Relaxed surfaces of MgAs2 (I4122)

Miller indices refer to the conventional cell with roughly a = 7.8 Å, c = 4.6 Å. A slab's termination, or an adsorbate's site, needn't be the most stable one. Unless it was free, the lattice is the bulk crystal's, which may come from another functional.

A (110) slab (48 As and 24 Mg atoms), relaxed in r2SCAN:
72
Lattice="9.2062 0 0 0 11.2366 0 0 0 31.1749" pbc="T T F"
Mg 2.642 9.861 8.152
Mg 6.297 1.943 8.536
As 3.985 0.799 8.572
As 5.239 9.866 8.726
As 8.67 0.972 8.821
As 0.242 9.948 8.849
As 7.506 4.337 8.93
As 2.976 4.505 8.876
As 6.174 6.365 8.876
As 1.703 6.586 8.921
Mg 1.2 2.797 9.789
Mg 7.886 8.063 9.901
Mg 3.509 8.063 10.245
As 2.898 0.962 10.788
As 1.706 10.026 10.917
As 7.418 0.883 10.976
As 6.232 9.924 10.978
As 3.844 4.366 11.141
As 8.679 4.351 11.14
As 5.28 6.435 11.14
As 0.549 6.602 11.119
Mg 6.177 3.296 11.162
Mg 4.592 11.211 12.613
Mg 0.056 11.178 12.677
Mg 2.277 5.565 12.854
Mg 7.073 5.747 12.907
As 1.763 1.088 14.401
As 6.376 1.061 14.357
As 2.896 10.143 14.365
As 7.553 10.132 14.429
As 5.26 4.514 14.54
As 4.068 6.669 14.525
As 0.604 4.517 14.627
As 8.724 6.71 14.651
Mg 5.855 8.378 15.526
Mg 3.45 2.828 15.553
Mg 8.053 2.77 15.594
Mg 1.252 8.456 15.621
As 5.207 1.08 16.519
As 4.121 10.124 16.496
As 0.657 1.084 16.606
As 8.671 10.165 16.622
As 6.366 4.51 16.746
As 2.95 6.702 16.717
As 1.773 4.536 16.79
As 7.499 6.692 16.782
Mg 2.47 11.088 18.239
Mg 6.88 0.033 18.292
Mg 9.196 5.624 18.534
Mg 4.659 5.657 18.469
As 4.076 1.246 20.006
As 8.447 1.232 20.006
Mg 1.574 2.302 19.985
As 5.152 10.232 20.028
As 0.677 10.399 20.006
As 2.815 4.714 20.171
As 6.309 6.809 20.229
As 1.629 6.91 20.169
As 7.501 4.635 20.358
Mg 8.113 8.771 20.902
Mg 3.283 8.771 21.245
Mg 5.803 2.8 21.358
As 2.903 1.26 22.217
As 6.306 10.248 22.226
As 7.579 1.092 22.271
As 4.067 4.626 22.326
As 4.846 6.886 22.297
As 1.571 10.469 22.271
As 0.636 6.968 22.42
Mg 1.694 3.655 22.61
As 8.588 4.798 22.575
Mg 7.245 6.973 22.995
